Relaxed structures from a DFT study of B on C's site next to interstitial O in SiC (P63mc); 4H polytype

They can include metastable forms, forms that only their symmetry keeps from distorting, and reference structures, such as a clean host or a free molecule. Many lattices were held, and may come from another functional. Learned potentials proposed many of the starting structures, and made any amorphous part.

A supercell with the defect (1 B, 47 C, 1 O and 48 Si atoms, charge -1), relaxed in r2SCAN:
97
Lattice="9.2337 5.3311 0 -9.2337 5.3311 0 0 5.3311 10.0772" pbc="T T T"
Si 3.101 5.345 -0.001
Si -4.587 7.996 0.005
Si -1.526 7.995 0.003
Si 1.555 8.028 0.005
Si 1.63 2.683 0.078
Si 0.058 5.403 0.079
C -1.52 2.676 1.824
C 1.575 2.659 1.944
C -6.149 5.334 1.889
C -3.074 5.324 1.88
C 3.083 5.334 1.892
C 6.154 5.331 1.881
C 0.01 5.367 1.942
C -4.612 7.996 1.892
C -1.535 8 1.896
C 1.548 8.011 1.892
C 4.619 7.994 1.882
C 0.008 10.668 1.879
Si -0.003 1.786 2.504
Si -4.615 4.435 2.511
Si -1.531 4.434 2.506
Si 1.548 4.449 2.539
Si 4.623 4.443 2.524
Si -6.139 7.098 2.545
Si -3.082 7.096 2.512
Si 0.014 7.129 2.543
Si 3.083 7.111 2.521
Si 6.181 7.119 2.487
Si -1.534 9.788 2.509
Si 1.543 9.783 2.519
C -1.543 4.436 4.411
C 1.536 4.442 4.424
C -6.168 7.094 4.423
C -3.116 7.08 4.385
C 0.018 7.115 4.411
C 3.072 7.102 4.414
C 6.156 7.104 4.394
C -4.621 9.768 4.42
C -1.534 9.789 4.388
C 1.539 9.775 4.413
C 4.6 9.754 4.4
C -0.008 12.436 4.407
Si -3.1 5.307 5.029
Si -0.009 5.34 5.044
Si 3.07 5.33 5.048
Si -7.709 7.996 5.035
Si -4.64 7.984 5.04
Si -1.562 7.989 4.984
Si 1.538 8.007 5.046
Si 4.615 7.981 5.027
Si 7.688 7.989 5.037
Si -3.074 10.658 5.037
Si 0.002 10.659 5.037
Si 3.074 10.655 5.044
B -1.875 7.808 6.839
C -0.012 5.311 6.93
C 4.609 7.949 6.914
C -4.786 7.977 6.91
C 1.602 8.016 6.934
C 6.052 10.522 6.903
C -6.188 10.667 6.934
C -3.101 10.668 6.926
C 0.041 10.705 6.932
C 3.064 10.652 6.935
C -1.552 13.297 6.93
C 1.492 13.344 6.92
Si -1.661 6.046 7.523
Si -3.288 8.875 7.522
Si 4.596 11.54 7.548
Si 1.508 6.24 7.573
Si 6.126 8.81 7.554
Si -6.235 8.896 7.555
Si 3.137 8.877 7.56
Si -4.637 11.536 7.557
Si -1.541 11.52 7.574
Si 1.557 11.605 7.561
Si -0.026 14.21 7.557
Si 0.357 9.09 7.763
O -1.001 8.288 7.866
C -1.54 6.193 9.43
C -3.102 8.901 9.426
C 4.63 11.559 9.445
C 1.543 6.249 9.468
C -6.155 8.907 9.451
C 3.137 8.895 9.459
C 6.172 8.874 9.453
C -1.515 11.543 9.47
C -4.61 11.558 9.454
C 1.574 11.601 9.462
C 0.006 14.221 9.454
C 0.216 9.012 9.64
Si -1.455 8.045 9.892
Si -0.003 5.343 10.067
Si -4.606 8.007 10.068
Si -6.149 10.675 10.074
Si -3.071 10.65 10.068
Si 6.168 10.665 10.07

A supercell with the defect (1 B, 47 C, 1 O and 48 Si atoms, charge -1), relaxed in HSE06:
97
Lattice="9.2337 5.3311 0 -9.2337 5.3311 0 0 5.3311 10.0772" pbc="T T T"
Si -4.587 7.997 0.005
Si -1.526 7.996 0.003
Si 1.555 8.028 0.005
Si 1.63 2.682 0.078
Si 0.058 5.404 0.078
C -1.52 2.676 1.822
C 1.575 2.659 1.944
C -6.149 5.334 1.889
C -3.074 5.324 1.88
C 3.083 5.334 1.892
C 6.154 5.331 1.881
C 0.01 5.367 1.942
C -4.612 7.996 1.893
C -1.535 8 1.897
C 1.548 8.011 1.892
C 4.618 7.994 1.882
C 0.008 10.668 1.879
Si -0.004 1.787 2.504
Si -4.615 4.435 2.511
Si -1.531 4.434 2.505
Si 1.548 4.449 2.539
Si 4.623 4.444 2.524
Si -6.139 7.098 2.545
Si -3.082 7.096 2.512
Si 0.014 7.129 2.543
Si 3.083 7.111 2.521
Si 6.181 7.12 2.486
Si -1.534 9.788 2.509
Si 1.543 9.784 2.52
C -1.543 4.436 4.411
C 1.536 4.442 4.424
C -6.167 7.094 4.424
C -3.116 7.08 4.385
C 0.018 7.115 4.411
C 3.072 7.102 4.414
C 6.157 7.104 4.394
C -4.621 9.768 4.42
C -1.533 9.789 4.388
C 1.539 9.776 4.414
C 4.6 9.755 4.401
C -0.008 12.436 4.407
Si -3.099 5.307 5.029
Si -0.009 5.34 5.043
Si 3.07 5.33 5.047
Si -7.709 7.996 5.034
Si -4.639 7.985 5.04
Si -1.561 7.989 4.983
Si 1.538 8.007 5.045
Si 4.616 7.981 5.027
Si 7.688 7.989 5.037
Si -3.074 10.658 5.037
Si 0.002 10.659 5.036
Si 3.075 10.655 5.045
B -1.873 7.809 6.841
C -0.012 5.31 6.93
C 4.608 7.948 6.914
C -4.788 7.977 6.911
C 1.602 8.015 6.935
C 6.051 10.52 6.904
C -6.189 10.666 6.934
C -3.102 10.669 6.926
C 0.041 10.706 6.932
C 3.064 10.652 6.936
C -1.553 13.297 6.93
C 1.491 13.344 6.92
Si -1.661 6.045 7.524
Si -3.289 8.876 7.523
Si 4.597 11.541 7.548
Si 1.508 6.24 7.573
Si 6.126 8.809 7.554
Si -6.237 8.896 7.555
Si 3.137 8.877 7.56
Si -4.638 11.536 7.557
Si -1.541 11.52 7.574
Si 1.558 11.605 7.561
Si -0.027 14.21 7.557
Si 0.355 9.089 7.764
O -1.002 8.287 7.865
C -1.54 6.193 9.43
C -3.101 8.901 9.427
C 4.63 11.56 9.445
C 1.543 6.249 9.468
C -6.155 8.908 9.451
C 3.136 8.895 9.459
C 6.172 8.874 9.453
C -1.515 11.544 9.47
C -4.61 11.558 9.454
C 1.574 11.601 9.461
C 0.007 14.221 9.454
C 0.214 9.011 9.64
Si -1.455 8.045 9.891
Si -0.003 5.343 10.066
Si -4.606 8.007 10.067
Si -6.15 10.675 10.074
Si -3.071 10.651 10.068
Si 3.1 10.676 10.076
Si 6.168 10.665 10.07

A supercell with the defect (1 B, 47 C, 1 O and 48 Si atoms, charge -1), relaxed in PBEsol:
97
Lattice="9.2337 5.3311 0 -9.2337 5.3311 0 0 5.3311 10.0772" pbc="T T T"
Si -4.586 7.996 0.006
Si -1.526 7.996 0.003
Si 1.555 8.03 0.004
Si 1.634 2.679 0.08
Si 0.057 5.409 0.08
C -1.52 2.675 1.817
C 1.575 2.658 1.947
C -6.149 5.334 1.888
C -3.074 5.324 1.88
C 3.082 5.333 1.891
C 6.152 5.331 1.881
C 0.009 5.367 1.944
C -4.612 7.996 1.893
C -1.535 8 1.897
C 1.548 8.011 1.891
C 4.619 7.993 1.881
C 0.009 10.668 1.879
Si -0.005 1.787 2.503
Si -4.615 4.435 2.511
Si -1.531 4.433 2.505
Si 1.547 4.449 2.539
Si 4.623 4.444 2.525
Si -6.137 7.097 2.547
Si -3.081 7.096 2.512
Si 0.014 7.131 2.543
Si 3.083 7.111 2.521
Si 6.182 7.12 2.485
Si -1.534 9.789 2.508
Si 1.544 9.784 2.52
C -1.543 4.436 4.411
C 1.536 4.443 4.424
C -6.166 7.094 4.426
C -3.114 7.081 4.386
C 0.019 7.116 4.412
C 3.072 7.102 4.413
C 6.157 7.104 4.392
C -4.621 9.768 4.421
C -1.533 9.789 4.388
C 1.539 9.776 4.413
C 4.6 9.755 4.4
C -0.009 12.437 4.405
Si -3.099 5.308 5.029
Si -0.009 5.341 5.043
Si 3.07 5.33 5.048
Si -7.709 7.996 5.034
Si -4.637 7.985 5.041
Si -1.559 7.991 4.983
Si 1.539 8.008 5.045
Si 4.616 7.981 5.026
Si 7.688 7.99 5.037
Si -3.074 10.658 5.037
Si 0.001 10.66 5.036
Si 3.075 10.655 5.046
B -1.875 7.809 6.841
C -0.012 5.313 6.93
C 4.607 7.946 6.912
C -4.789 7.976 6.91
C 1.604 8.013 6.931
C 6.048 10.519 6.902
C -6.19 10.666 6.934
C -3.1 10.67 6.926
C 0.038 10.706 6.929
C 3.063 10.651 6.936
C -1.553 13.297 6.93
C 1.488 13.344 6.918
Si -1.661 6.038 7.527
Si -3.294 8.881 7.526
Si 4.597 11.542 7.548
Si 1.508 6.24 7.573
Si 6.125 8.805 7.555
Si -6.24 8.897 7.555
Si 3.138 8.877 7.56
Si -4.639 11.534 7.557
Si -1.542 11.521 7.574
Si 1.557 11.605 7.56
Si -0.029 14.211 7.557
Si 0.367 9.095 7.766
O -1.001 8.275 7.872
C -1.541 6.193 9.431
C -3.1 8.9 9.426
C 4.63 11.559 9.445
C 1.543 6.249 9.468
C -6.153 8.908 9.45
C 3.137 8.894 9.457
C 6.172 8.875 9.452
C -1.516 11.544 9.47
C -4.61 11.558 9.454
C 1.574 11.601 9.46
C 0.006 14.222 9.454
C 0.215 9.013 9.645
Si -1.453 8.045 9.892
Si -0.003 5.344 10.066
Si -4.606 8.007 10.067
Si -6.149 10.675 10.074
Si -3.071 10.651 10.068
Si 3.099 10.675 10.075
Si 6.167 10.664 10.07

A supercell with the defect (1 B, 47 C, 1 O and 48 Si atoms, charge -1), relaxed in RPBE:
97
Lattice="9.2337 5.3311 0 -9.2337 5.3311 0 0 5.3311 10.0772" pbc="T T T"
Si -4.586 7.996 0.005
Si -1.526 7.996 0.003
Si 1.555 8.03 0.004
Si 1.633 2.679 0.08
Si 0.057 5.408 0.08
C -1.52 2.675 1.819
C 1.575 2.658 1.947
C -6.149 5.334 1.888
C -3.074 5.324 1.879
C 3.082 5.333 1.891
C 6.153 5.331 1.882
C 0.009 5.367 1.945
C -4.613 7.997 1.892
C -1.535 8 1.897
C 1.548 8.011 1.891
C 4.619 7.993 1.882
C 0.009 10.669 1.879
Si -0.004 1.786 2.504
Si -4.614 4.435 2.511
Si -1.531 4.434 2.507
Si 1.547 4.449 2.539
Si 4.623 4.444 2.525
Si -6.137 7.097 2.547
Si -3.082 7.096 2.51
Si 0.014 7.131 2.544
Si 3.083 7.111 2.521
Si 6.181 7.119 2.487
Si -1.534 9.789 2.508
Si 1.544 9.784 2.52
C -1.543 4.436 4.411
C 1.536 4.443 4.424
C -6.167 7.094 4.425
C -3.117 7.08 4.383
C 0.018 7.117 4.412
C 3.072 7.101 4.413
C 6.157 7.103 4.393
C -4.621 9.768 4.421
C -1.533 9.789 4.388
C 1.539 9.776 4.413
C 4.6 9.754 4.4
C -0.009 12.437 4.406
Si -3.099 5.308 5.029
Si -0.009 5.341 5.044
Si 3.07 5.33 5.048
Si -7.709 7.996 5.034
Si -4.637 7.985 5.04
Si -1.562 7.989 4.979
Si 1.539 8.008 5.044
Si 4.616 7.98 5.026
Si 7.688 7.99 5.038
Si -3.074 10.657 5.037
Si 0.002 10.66 5.035
Si 3.075 10.655 5.046
B -1.882 7.805 6.833
C -0.012 5.314 6.931
C 4.609 7.946 6.912
C -4.79 7.975 6.91
C 1.606 8.013 6.93
C 6.048 10.519 6.903
C -6.189 10.666 6.934
C -3.099 10.669 6.927
C 0.039 10.708 6.928
C 3.064 10.652 6.936
C -1.552 13.297 6.93
C 1.488 13.346 6.918
Si -1.662 6.042 7.526
Si -3.292 8.878 7.525
Si 4.598 11.542 7.549
Si 1.509 6.24 7.573
Si 6.126 8.806 7.556
Si -6.239 8.897 7.556
Si 3.139 8.877 7.56
Si -4.638 11.534 7.558
Si -1.541 11.521 7.574
Si 1.558 11.606 7.56
Si -0.029 14.212 7.558
Si 0.371 9.097 7.766
O -0.998 8.278 7.863
C -1.541 6.194 9.432
C -3.1 8.899 9.427
C 4.63 11.559 9.445
C 1.543 6.25 9.468
C -6.154 8.908 9.451
C 3.137 8.895 9.457
C 6.172 8.875 9.453
C -1.516 11.544 9.47
C -4.609 11.557 9.454
C 1.574 11.601 9.46
C 0.006 14.222 9.454
C 0.214 9.012 9.646
Si -1.455 8.044 9.899
Si -0.003 5.344 10.066
Si -4.606 8.007 10.067
Si -6.149 10.676 10.074
Si -3.071 10.651 10.067
Si 3.1 10.675 10.075
Si 6.167 10.664 10.07
